Relaxed structures from a DFT study of Hf(NH2)Cl adsorbed on Hf/N-terminated HfN(100)

They can include metastable forms and reference structures, such as a clean host or a free molecule. Learned potentials proposed many of the starting structures, and made any amorphous part.

A slab (ClH2Hf41N41), relaxed in rev-vdW-DF2 with the first 40 atoms held:
85
Lattice="10.1277 0 0 0 10.1277 0 0 0 22.5" pbc="T T F"
N 0.01 0 6
Hf 5.074 0 6
N 3.048 1.013 6
Hf 8.112 1.013 6
Hf 1.023 2.026 6
N 6.087 2.026 6
Hf 4.061 3.038 6
N 9.125 3.038 6
N 2.035 4.051 6
Hf 7.099 4.051 6
Hf 0.01 5.064 6
N 5.074 5.064 6
Hf 3.048 6.077 6
N 8.112 6.077 6
N 1.023 7.089 6
Hf 6.087 7.089 6
N 4.061 8.102 6
Hf 9.125 8.102 6
Hf 2.035 9.115 6
N 7.099 9.115 6
Hf 0.01 0 8.265
N 5.074 0 8.265
Hf 3.048 1.013 8.265
N 8.112 1.013 8.265
N 1.023 2.026 8.265
Hf 6.087 2.026 8.265
N 4.061 3.038 8.265
Hf 9.125 3.038 8.265
Hf 2.035 4.051 8.265
N 7.099 4.051 8.265
N 0.01 5.064 8.265
Hf 5.074 5.064 8.265
N 3.048 6.077 8.265
Hf 8.112 6.077 8.265
Hf 1.023 7.089 8.265
N 6.087 7.089 8.265
Hf 4.061 8.102 8.265
N 9.125 8.102 8.265
N 2.035 9.115 8.265
Hf 7.099 9.115 8.265
Hf 8.118 0.99 10.524
Hf 1.014 2.016 10.518
Hf 4.059 3.039 10.518
Hf 7.106 4.062 10.519
Hf 0.005 5.092 10.529
Hf 3.03 6.084 10.524
N 1.024 7.091 10.547
Hf 6.113 7.096 10.522
Hf 2.006 9.105 10.526
Hf 5.09 10.12 10.526
N 0.006 0 10.568
N 3.049 1.005 10.559
N 6.091 2.028 10.557
N 9.124 3.04 10.564
N 2.03 4.049 10.555
N 5.072 5.07 10.559
N 8.115 6.078 10.567
N 4.06 8.102 10.553
Hf 9.126 8.102 10.636
N 7.102 9.112 10.55
Hf 3.06 1.02 12.703
Hf 6.082 2.034 12.701
Hf 9.123 3.04 12.707
Hf 2.038 4.04 12.698
Hf 5.058 5.057 12.703
Hf 4.064 8.103 12.691
N 5.042 0.016 12.819
Hf 0.03 0.053 12.81
N 8.1 1.046 12.797
N 4.06 3.038 12.842
N 0.019 5.034 12.812
Hf 8.081 6.03 12.811
N 3.07 6.066 12.829
Hf 1.069 7.063 12.831
N 6.054 7.076 12.793
N 9.123 8.104 12.824
N 2.064 9.128 12.806
Hf 7.044 9.145 12.796
N 1.026 2.037 12.854
N 7.09 4.042 12.855
Hf 9.12 8.101 14.89
N 0.907 7.159 15.149
Cl 6.971 9.171 15.496
H 0.931 6.229 15.584
H 1.663 7.718 15.565
